Relaxed crystal structures

CdIn2F4 (I4/mmm), relaxed in r2SCAN+rVV10:
{"group": "I4/mmm", "cell": {"a": 3.84, "c": 15.368}, "sites": [["Cd", "2a", 0, 0, 0], ["In", "4e", 0, 0, 0.3202], ["F", "8g", 0, 0.5, 0.0873]]}

CdIn2F4 (I4/mmm), relaxed in r2SCAN+rVV10:
{"group": "I4/mmm", "cell": {"a": 4.394, "c": 13.246}, "sites": [["Cd", "2a", 0, 0, 0], ["In", "4e", 0, 0, 0.3487], ["F", "4c", 0, 0.5, 0], ["F", "4e", 0, 0, 0.1694]]}

HgCd2Se3 (Cc), relaxed in r2SCAN+rVV10:
{"group": "Cc", "cell": {"a": 7.488, "b": 12.97, "c": 7.495, "beta": 109.52}, "sites": [["Hg", "4a", 0, 0.0839, 0], ["Cd", "4a", 0.0005, 0.25, 0.5007], ["Cd", "4a", 0.4986, 0.083, 0.5007], ["Se", "4a", 0.3732, 0.4159, 0.1234], ["Se", "4a", 0.3744, 0.2486, 0.627], ["Se", "4a", 0.3773, 0.0836, 0.127]]}

HgCd2Se3 (Cc), relaxed in r2SCAN:
{"group": "Cc", "cell": {"a": 7.53, "b": 13.043, "c": 7.536, "beta": 109.5}, "sites": [["Hg", "4a", 0, 0.0842, 0], ["Cd", "4a", 0.0004, 0.25, 0.5006], ["Cd", "4a", 0.499, 0.0829, 0.5002], ["Se", "4a", 0.3734, 0.416, 0.1234], ["Se", "4a", 0.3744, 0.2484, 0.6268], ["Se", "4a", 0.3773, 0.0836, 0.1266]]}

RbCd2Cl5 (Cmcm), relaxed in r2SCAN+rVV10:
{"group": "Cmcm", "cell": {"a": 5.438, "b": 11.889, "c": 13.048}, "sites": [["Rb", "4c", 0, 0.0031, 0.25], ["Cd", "8f", 0, 0.352, 0.0585], ["Cl", "4c", 0, 0.2824, 0.25], ["Cl", "8f", 0, 0.1577, 0.5341], ["Cl", "8f", 0, 0.4446, 0.6219]]}

CsCd2Cl5 (Cmcm), relaxed in r2SCAN+rVV10:
{"group": "Cmcm", "cell": {"a": 5.558, "b": 11.965, "c": 13.245}, "sites": [["Cs", "4c", 0, -0.0011, 0.25], ["Cd", "8f", 0, 0.3523, 0.0583], ["Cl", "4c", 0, 0.2888, 0.25], ["Cl", "8f", 0, 0.1594, 0.5285], ["Cl", "8f", 0, 0.4446, 0.6187]]}
